Relaxed structures from a DFT study of S at the coincidence interface of Cu(111) with C-terminated 3C-SiC(-1-1-1)

They can include metastable forms and reference structures, such as a clean host or a free molecule. Learned potentials proposed many of the starting structures, and made any amorphous part.

A slab (C36Cu91SSi36, net moment 8.8 μB), relaxed in r2SCAN with the first 31 atoms held:
164
Lattice="8.8487 2.1895 0 -6.3205 6.5684 0 0 0 35.66" pbc="T T F"
C 0.001 0 13.914
C 5.888 1.47 13.917
C -2.095 2.189 13.915
C 0.859 2.925 13.917
C 3.794 3.649 13.915
C -1.263 5.109 13.92
C 1.683 5.848 13.915
C 4.634 6.553 13.917
C -3.376 7.29 13.915
Si -0.4 1.71 14.564
Si 2.542 2.425 14.586
Si 5.479 3.177 14.586
Si -2.523 3.885 14.578
Si 0.427 4.629 14.578
Si 3.36 5.345 14.586
Si -4.638 6.062 14.564
Si -1.692 6.812 14.578
Si 1.25 7.555 14.564
Cu 0.001 0 16.609
Cu 1.297 2.202 16.744
Cu 6.296 2.211 16.744
Cu 3.789 6.535 16.744
Cu -1.202 2.198 16.786
Cu 3.759 2.184 16.779
Cu 2.542 4.412 16.779
Cu 5.08 4.352 16.779
Cu -3.814 6.511 16.786
Cu 1.227 6.617 16.786
Cu -2.509 4.326 16.877
Cu 0.038 4.421 16.877
Cu -1.317 6.58 16.877
C 0.001 0 6.499
C 2.951 0.73 6.5
C -2.106 2.189 6.5
C 0.844 2.92 6.5
C 3.794 3.649 6.499
C -4.212 4.379 6.5
C -1.263 5.109 6.5
C 1.687 5.838 6.5
C -0.42 8.027 6.5
Si -0.42 1.703 6.935
Si 2.529 2.433 6.936
Si 5.479 3.162 6.936
Si -2.526 3.892 6.936
Si 0.423 4.622 6.936
Si 3.373 5.352 6.936
Si -4.634 6.082 6.935
Si -1.685 6.811 6.936
Si 1.265 7.541 6.935
C -0.42 1.703 8.879
C 2.529 2.434 8.88
C 5.478 3.161 8.88
C -2.526 3.891 8.88
C 0.423 4.623 8.88
C 3.373 5.352 8.88
C -4.633 6.082 8.879
C -1.685 6.811 8.88
C 1.265 7.541 8.879
Si 1.265 1.216 9.494
Si 4.213 1.945 9.496
Si 7.165 2.676 9.494
Si -0.84 3.406 9.497
Si 2.108 4.137 9.496
Si 5.059 4.864 9.496
Si -2.948 5.594 9.497
Si 0 6.326 9.497
Si 2.951 7.055 9.494
C 1.266 1.216 11.39
C 4.211 1.945 11.392
C 7.165 2.676 11.39
C -0.837 3.407 11.393
C 2.11 4.139 11.392
C 5.06 4.863 11.392
C -2.949 5.591 11.393
C -0.001 6.328 11.393
C 2.951 7.055 11.39
Si 0.001 0 12.015
Si 5.897 1.464 12.023
Si -2.1 2.19 12.022
Si 0.85 2.92 12.023
Si 3.794 3.649 12.023
Si -1.262 5.109 12.028
Si 1.684 5.843 12.022
Si 4.635 6.563 12.022
Si -3.372 7.293 12.022
Cu 0.017 1.45 18.833
Cu -5.071 5.825 18.832
Cu 1.262 8.045 18.833
Cu 2.538 1.444 18.87
Cu 5.059 1.478 18.89
Cu -1.25 3.644 18.9
Cu 1.282 3.635 18.889
Cu 3.793 3.646 18.888
Cu 6.327 3.662 18.871
Cu -2.536 5.825 18.899
Cu -0.004 5.849 18.9
Cu 2.514 5.834 18.87
Cu 5.038 5.827 18.888
Cu 1.261 0.718 20.918
Cu -2.533 2.915 20.946
Cu 0.007 2.904 20.938
Cu 2.532 2.904 20.943
Cu 5.058 2.923 20.946
Cu 7.588 2.916 20.918
Cu -3.807 5.1 20.934
Cu 1.263 5.101 20.944
Cu 3.781 5.099 20.942
Cu -2.527 7.292 20.943
Cu 0.002 7.303 20.941
Cu 2.52 7.296 20.918
Cu -1.266 5.102 20.951
Cu -1.268 2.176 22.997
Cu 1.26 2.174 23.003
Cu 3.79 2.178 23.001
Cu 6.321 2.185 23
Cu -2.539 4.371 22.998
Cu -0.004 4.366 22.996
Cu 2.52 4.362 23.002
Cu 5.047 4.371 23.01
Cu -3.8 6.556 22.994
Cu -1.267 6.559 22.999
Cu 1.261 6.559 23.002
Cu 3.779 6.555 22.992
Cu 2.521 8.747 22.994
Cu -0.009 1.443 25.069
Cu 2.519 1.444 25.063
Cu 5.051 1.448 25.057
Cu -1.273 3.634 25.054
Cu 1.248 3.638 25.067
Cu 3.78 3.63 25.068
Cu 6.313 3.638 25.071
Cu -5.067 5.825 25.053
Cu -2.537 5.827 25.063
Cu -0.009 5.827 25.064
Cu 2.524 5.825 25.066
Cu 5.048 5.828 25.063
Cu 1.255 8.016 25.07
Cu 1.243 0.704 27.131
Cu -2.532 2.896 27.133
Cu -0.029 2.896 27.129
Cu 2.501 2.897 27.114
Cu 5.053 2.889 27.129
Cu 7.572 2.901 27.145
Cu -3.805 5.092 27.107
Cu -1.276 5.087 27.108
Cu 1.256 5.103 27.115
Cu 3.79 5.08 27.114
Cu -2.537 7.281 27.108
Cu -0.012 7.29 27.133
Cu 2.521 7.292 27.129
Cu 3.75 2.16 29.142
Cu -2.541 4.377 29.147
Cu -0.007 4.386 29.144
Cu -3.791 6.538 29.146
Cu -1.294 6.538 29.146
Cu 3.801 6.529 29.142
Cu 6.243 2.136 29.236
Cu -1.275 2.238 29.239
Cu 1.264 2.184 29.16
Cu 2.514 4.359 29.154
Cu 5.021 4.363 29.161
Cu 1.257 6.527 29.163
Cu 2.572 8.701 29.236
S 7.568 2.897 30.832

A slab (C36Cu90SSi36, net moment 8.8 μB), relaxed in r2SCAN with the first 31 atoms held:
163
Lattice="8.8487 2.1895 0 -6.3205 6.5684 0 0 0 35.66" pbc="T T F"
C 0.001 0 13.914
C 5.888 1.47 13.917
C -2.095 2.189 13.915
C 0.859 2.925 13.917
C 3.794 3.649 13.915
C -1.263 5.109 13.92
C 1.683 5.848 13.915
C 4.634 6.553 13.917
C -3.376 7.29 13.915
Si -0.4 1.71 14.564
Si 2.542 2.425 14.586
Si 5.479 3.177 14.586
Si -2.523 3.885 14.578
Si 0.427 4.629 14.578
Si 3.36 5.345 14.586
Si -4.638 6.062 14.564
Si -1.692 6.812 14.578
Si 1.25 7.555 14.564
Cu 0.001 0 16.609
Cu 1.297 2.202 16.744
Cu 6.296 2.211 16.744
Cu 3.789 6.535 16.744
Cu -1.202 2.198 16.786
Cu 3.759 2.184 16.779
Cu 2.542 4.412 16.779
Cu 5.08 4.352 16.779
Cu -3.814 6.511 16.786
Cu 1.227 6.617 16.786
Cu -2.509 4.326 16.877
Cu 0.038 4.421 16.877
Cu -1.317 6.58 16.877
C 0.002 0 6.499
C 2.951 0.73 6.499
C 5.9 1.459 6.5
C -2.105 2.189 6.499
C 0.844 2.92 6.5
C 3.794 3.649 6.499
C -4.212 4.379 6.5
C -1.262 5.109 6.5
C 1.688 5.839 6.499
Si -0.42 1.703 6.935
Si 2.53 2.433 6.936
Si 5.479 3.162 6.936
Si -2.526 3.892 6.936
Si 0.423 4.623 6.936
Si 3.373 5.352 6.936
Si -4.633 6.082 6.935
Si -1.684 6.812 6.936
Si 1.266 7.542 6.935
C -0.42 1.703 8.879
C 2.529 2.434 8.88
C 5.479 3.162 8.88
C -2.526 3.892 8.88
C 0.423 4.624 8.88
C 3.374 5.352 8.88
C -4.633 6.082 8.88
C -1.685 6.812 8.88
C 1.266 7.542 8.879
Si 1.266 1.217 9.494
Si 4.214 1.946 9.496
Si 7.165 2.676 9.494
Si -0.84 3.407 9.497
Si 2.109 4.137 9.496
Si 5.059 4.865 9.496
Si -2.948 5.594 9.497
Si 0 6.327 9.497
Si 2.951 7.055 9.495
C 1.266 1.216 11.39
C 4.211 1.945 11.392
C 7.165 2.676 11.39
C -0.837 3.407 11.393
C 2.11 4.139 11.392
C 5.06 4.863 11.392
C -2.949 5.591 11.393
C -0.001 6.329 11.393
C 2.951 7.055 11.39
Si 0.001 0 12.015
Si 5.897 1.464 12.023
Si -2.1 2.19 12.022
Si 0.85 2.92 12.023
Si 3.794 3.649 12.023
Si -1.262 5.109 12.028
Si 1.684 5.843 12.022
Si 4.635 6.563 12.023
Si -3.372 7.293 12.023
Cu 0.016 1.449 18.83
Cu -5.071 5.825 18.831
Cu 1.261 8.045 18.83
Cu 2.54 1.446 18.872
Cu 5.058 1.477 18.89
Cu -1.251 3.643 18.901
Cu 1.282 3.634 18.888
Cu 3.792 3.646 18.889
Cu 6.323 3.661 18.872
Cu -2.536 5.824 18.902
Cu -0.004 5.848 18.902
Cu 2.514 5.833 18.872
Cu 5.038 5.826 18.888
Cu 1.261 0.719 20.913
Cu -2.534 2.916 20.947
Cu 0.008 2.903 20.935
Cu 2.533 2.907 20.949
Cu 5.055 2.921 20.949
Cu 7.586 2.917 20.914
Cu -3.81 5.101 20.934
Cu 1.262 5.098 20.948
Cu 3.781 5.1 20.947
Cu -2.527 7.292 20.946
Cu 0.001 7.304 20.936
Cu 2.519 7.295 20.914
Cu -1.267 5.102 20.956
Cu -1.268 2.178 22.993
Cu 1.262 2.174 22.999
Cu 3.788 2.179 23.012
Cu 6.319 2.185 22.998
Cu -2.543 4.373 22.999
Cu -0.006 4.362 22.999
Cu 2.522 4.367 23.012
Cu 5.05 4.371 23.01
Cu -3.802 6.557 22.995
Cu -1.264 6.563 23
Cu 1.259 6.562 22.994
Cu 3.778 6.558 22.998
Cu 2.521 8.749 22.985
Cu -0.007 1.447 25.058
Cu 2.517 1.443 25.068
Cu 5.045 1.445 25.069
Cu -1.277 3.635 25.058
Cu 1.254 3.637 25.07
Cu 3.783 3.637 25.082
Cu 6.314 3.635 25.065
Cu -5.065 5.823 25.058
Cu -2.535 5.829 25.059
Cu -0.007 5.822 25.06
Cu 2.517 5.829 25.068
Cu 5.048 5.825 25.068
Cu 1.254 8.014 25.058
Cu 1.241 0.71 27.109
Cu -2.529 2.887 27.126
Cu -0.012 2.913 27.115
Cu 2.51 2.894 27.128
Cu 5.055 2.901 27.126
Cu 7.58 2.897 27.106
Cu -3.792 5.086 27.115
Cu -1.274 5.091 27.106
Cu 1.261 5.11 27.127
Cu 3.777 5.103 27.128
Cu -2.559 7.278 27.127
Cu -0.021 7.276 27.116
Cu 2.519 7.296 27.111
Cu -1.268 2.182 29.174
Cu 1.264 2.178 29.176
Cu 3.792 2.171 29.159
Cu 6.3 2.178 29.173
Cu -2.533 4.347 29.153
Cu 2.513 4.349 29.16
Cu -0.004 4.372 29.153
Cu 5.04 4.369 29.16
Cu -3.797 6.539 29.178
Cu -1.29 6.549 29.153
Cu 1.238 6.548 29.179
Cu 3.779 6.536 29.18
S 2.539 8.714 29.415

A slab (C36Cu91SSi36, net moment 4.9 μB), relaxed in r2SCAN with the first 31 atoms held:
164
Lattice="8.8487 2.1895 0 -6.3205 6.5684 0 0 0 35.66" pbc="T T F"
C 0.001 0 13.914
C 5.888 1.47 13.917
C -2.095 2.189 13.915
C 0.859 2.925 13.917
C 3.794 3.649 13.915
C -1.263 5.109 13.92
C 1.683 5.848 13.915
C 4.634 6.553 13.917
C -3.376 7.29 13.915
Si -0.4 1.71 14.564
Si 2.542 2.425 14.586
Si 5.479 3.177 14.586
Si -2.523 3.885 14.578
Si 0.427 4.629 14.578
Si 3.36 5.345 14.586
Si -4.638 6.062 14.564
Si -1.692 6.812 14.578
Si 1.25 7.555 14.564
Cu 0.001 0 16.609
Cu 1.297 2.202 16.744
Cu 6.296 2.211 16.744
Cu 3.789 6.535 16.744
Cu -1.202 2.198 16.786
Cu 3.759 2.184 16.779
Cu 2.542 4.412 16.779
Cu 5.08 4.352 16.779
Cu -3.814 6.511 16.786
Cu 1.227 6.617 16.786
Cu -2.509 4.326 16.877
Cu 0.038 4.421 16.877
Cu -1.317 6.58 16.877
S -0.841 3.416 5.219
C 3.789 3.674 6.234
C 2.938 0.727 6.402
C -1.971 2.319 6.379
C 0.667 2.972 6.379
C -1.217 4.932 6.386
C -0.405 8.031 6.403
C -0.002 0.022 6.555
C -4.196 4.373 6.567
C 1.679 5.826 6.568
Si 2.542 2.492 6.714
Si 5.443 3.21 6.714
Si -1.675 6.777 6.764
Si 3.39 5.288 6.899
Si -4.632 6.089 6.952
Si 1.264 7.547 6.952
Si -0.413 1.682 7.136
Si -2.55 3.896 7.144
Si 0.444 4.638 7.144
C 2.488 2.443 8.756
C 5.513 3.19 8.756
C -1.675 6.777 8.765
C 3.376 5.348 8.871
C -4.629 6.087 8.889
C 1.262 7.544 8.889
C -0.419 1.704 8.97
C -2.524 3.892 8.974
C 0.424 4.624 8.974
Si 4.212 1.957 9.356
Si 1.286 1.225 9.504
Si 7.145 2.675 9.504
Si 2.13 4.126 9.502
Si 5.048 4.846 9.502
Si -2.946 5.61 9.51
Si -0.007 6.34 9.51
Si 2.955 7.045 9.493
Si -0.838 3.406 9.582
C 4.212 1.947 11.315
C 1.276 1.22 11.395
C 7.156 2.675 11.395
C -0.836 3.407 11.44
C 2.117 4.131 11.395
C 5.059 4.853 11.395
C -2.944 5.602 11.397
C -0.01 6.336 11.397
C 2.952 7.056 11.389
Si 0.002 0.001 12.013
Si 2.958 0.735 12.014
Si 5.886 1.47 12.015
Si 0.858 2.919 12.036
Si 3.797 3.639 12.015
Si 6.744 4.375 12.036
Si -1.263 5.116 12.042
Si 1.685 5.842 12.019
Si 4.636 6.562 12.02
Cu 0.017 1.449 18.832
Cu -5.07 5.824 18.832
Cu 1.263 8.043 18.833
Cu 2.539 1.443 18.87
Cu 5.059 1.476 18.89
Cu -1.25 3.642 18.9
Cu 1.283 3.633 18.889
Cu 3.793 3.645 18.887
Cu 6.326 3.66 18.87
Cu -2.536 5.824 18.9
Cu -0.004 5.848 18.901
Cu 2.513 5.833 18.87
Cu 5.038 5.826 18.888
Cu 1.262 0.716 20.916
Cu -2.533 2.914 20.944
Cu 0.008 2.903 20.936
Cu 2.535 2.902 20.944
Cu 5.059 2.921 20.945
Cu 7.588 2.915 20.917
Cu -3.807 5.098 20.937
Cu 1.263 5.097 20.945
Cu 3.78 5.099 20.944
Cu -2.526 7.291 20.945
Cu 0.002 7.301 20.939
Cu 2.521 7.294 20.918
Cu -1.266 5.1 20.953
Cu -1.268 2.175 22.995
Cu 1.261 2.17 22.997
Cu 3.792 2.175 23.005
Cu 6.32 2.181 22.998
Cu -2.539 4.368 23.001
Cu -0.006 4.362 23.001
Cu 2.52 4.36 23.005
Cu 5.048 4.37 23.004
Cu -3.8 6.555 22.996
Cu -1.266 6.558 23.002
Cu 1.259 6.556 22.996
Cu 3.779 6.555 22.997
Cu 2.522 8.744 22.992
Cu -0.008 1.444 25.063
Cu 2.521 1.444 25.065
Cu 5.051 1.445 25.065
Cu -1.275 3.634 25.064
Cu 1.253 3.631 25.065
Cu 3.783 3.635 25.066
Cu 6.312 3.636 25.063
Cu -5.066 5.824 25.062
Cu -2.537 5.826 25.065
Cu -0.008 5.823 25.064
Cu 2.517 5.823 25.064
Cu 5.045 5.827 25.064
Cu 1.256 8.014 25.063
Cu 1.253 0.707 27.12
Cu -2.543 2.898 27.121
Cu -0.015 2.896 27.122
Cu 2.515 2.898 27.121
Cu 5.044 2.897 27.121
Cu 7.572 2.898 27.119
Cu -3.804 5.089 27.121
Cu -1.276 5.086 27.122
Cu 1.252 5.085 27.122
Cu 3.78 5.088 27.121
Cu -2.538 7.277 27.122
Cu -0.01 7.275 27.122
Cu 2.516 7.276 27.12
Cu -1.278 2.165 29.163
Cu 1.25 2.166 29.163
Cu 3.779 2.166 29.163
Cu 6.307 2.164 29.162
Cu -2.541 4.356 29.164
Cu -0.013 4.354 29.165
Cu 2.515 4.355 29.163
Cu 5.043 4.355 29.163
Cu -3.804 6.546 29.163
Cu -1.276 6.544 29.164
Cu 1.252 6.543 29.163
Cu 3.78 6.546 29.163
Cu 2.515 8.734 29.162
